Relaxed crystal structures

FeNiSb6 (C2/m), relaxed in r2SCAN:
{"group": "C2/m", "cell": {"a": 12.836, "b": 9.1, "c": 9.095, "beta": 134.85}, "sites": [["Fe", "4e", 0.25, 0.25, 0], ["Ni", "4f", 0.25, 0.25, 0.5], ["Sb", "4i", 0.1595, 0, 0.5027], ["Sb", "4i", 0.1725, 0, 0.8323], ["Sb", "8j", 0.0038, 0.3416, 0.6689], ["Sb", "8j", 0.1581, 0.1651, 0.1549]]}

Zr3Ti2NiSb3 (P63/mcm), relaxed in r2SCAN:
{"group": "P6_3/mcm", "cell": {"a": 8.463, "c": 5.63}, "sites": [["Ti", "4d", "1/3", "2/3", 0], ["Zr", "6g", 0.257, 0, 0.25], ["Sb", "6g", 0.6068, 0, 0.25], ["Ni", "2b", 0, 0, 0]]}

Sc4NiSb4 (P-43m), relaxed in r2SCAN:
{"group": "P-43m", "cell": {"a": 5.958}, "sites": [["Ni", "1a", 0, 0, 0], ["Sc", "4e", 0.2577, 0.2577, 0.2577], ["Sb", "4e", 0.7521, 0.7521, 0.7521]]}

Ce4NiSb4 (P-43m), relaxed in r2SCAN:
{"group": "P-43m", "cell": {"a": 6.491}, "sites": [["Ni", "1a", 0, 0, 0], ["Ce", "4e", 0.257, 0.257, 0.257], ["Sb", "4e", 0.7601, 0.7601, 0.7601]]}

Pr4NiSb4 (P-43m), relaxed in r2SCAN:
{"group": "P-43m", "cell": {"a": 6.479}, "sites": [["Ni", "1a", 0, 0, 0], ["Pr", "4e", 0.2599, 0.2599, 0.2599], ["Sb", "4e", 0.7615, 0.7615, 0.7615]]}

Pr4NiSb4 (P-4m2), relaxed in r2SCAN:
{"group": "P-4m2", "cell": {"a": 4.561, "c": 13.064}, "sites": [["Ni", "1a", 0, 0, 0], ["Sb", "2g", 0, 0.5, 0.1151], ["Pr", "2g", 0, 0.5, 0.864], ["Pr", "2g", 0, 0.5, 0.3741], ["Sb", "2g", 0, 0.5, 0.6198]]}

Ce4NiSb4 (I-42m), relaxed in r2SCAN:
{"group": "I-42m", "cell": {"a": 6.496, "c": 12.999}, "sites": [["Ni", "2a", 0, 0, 0], ["Ce", "8i", 0.2607, 0.2607, 0.1279], ["Sb", "8i", 0.7637, 0.7637, 0.8796]]}

Ce4NiSb4 (I-42m), relaxed in LDA:
{"group": "I-42m", "cell": {"a": 6.248, "c": 12.503}, "sites": [["Ni", "2a", 0, 0, 0], ["Ce", "8i", 0.2583, 0.2583, 0.1277], ["Sb", "8i", 0.7578, 0.7578, 0.8775]]}

Ce4NiSb4 (P63/mmc), relaxed in r2SCAN:
{"group": "P6_3/mmc", "cell": {"a": 4.508, "c": 30.869}, "sites": [["Sb", "2a", 0, 0, 0], ["Ce", "4f", "1/3", "2/3", 0.0615], ["Sb", "4f", "1/3", "2/3", 0.6232], ["Ce", "4e", 0, 0, 0.1846], ["Sb", "2c", "1/3", "2/3", 0.25], ["Ni", "2d", "1/3", "2/3", 0.75]]}
